Relaxed crystal structures

TiZn2 (P63/mmc), relaxed in revTPSS:
{"group": "P6_3/mmc", "cell": {"a": 4.993, "c": 8.036}, "sites": [["Ti", "4f", "1/3", "2/3", 0.0668], ["Zn", "2a", 0, 0, 0], ["Zn", "6h", 0.8285, 0.657, 0.25]]}

Sr2Ti6O13 (C2/m), relaxed in r2SCAN:
{"group": "C2/m", "cell": {"a": 14.655, "b": 3.888, "c": 9.107, "beta": 97.92}, "sites": [["Sr", "4i", 0.4509, 0, 0.2176], ["Ti", "4i", 0.122, 0, 0.1009], ["Ti", "4i", 0.1643, 0, 0.4455], ["Ti", "4i", 0.2458, 0, 0.7748], ["O", "2a", 0, 0, 0], ["O", "4i", 0.0651, 0, 0.3018], ["O", "4i", 0.1254, 0, 0.6233], ["O", "4i", 0.1692, 0, 0.9173], ["O", "4i", 0.2405, 0, 0.2507], ["O", "4i", 0.3014, 0, 0.5688], ["O", "4i", 0.3766, 0, 0.8823]]}

NaTi2O4 (Pnma), relaxed in r2SCAN:
{"group": "Pnma", "cell": {"a": 9.246, "b": 2.943, "c": 10.734}, "sites": [["Na", "4c", 0.2432, 0.25, 0.1534], ["Ti", "4c", 0.0646, 0.25, 0.389], ["Ti", "4c", 0.082, 0.25, 0.8965], ["O", "4c", 0.0796, 0.25, 0.5699], ["O", "4c", 0.2906, 0.25, 0.849], ["O", "4c", 0.3873, 0.25, 0.5223], ["O", "4c", 0.4787, 0.25, 0.2809]]}
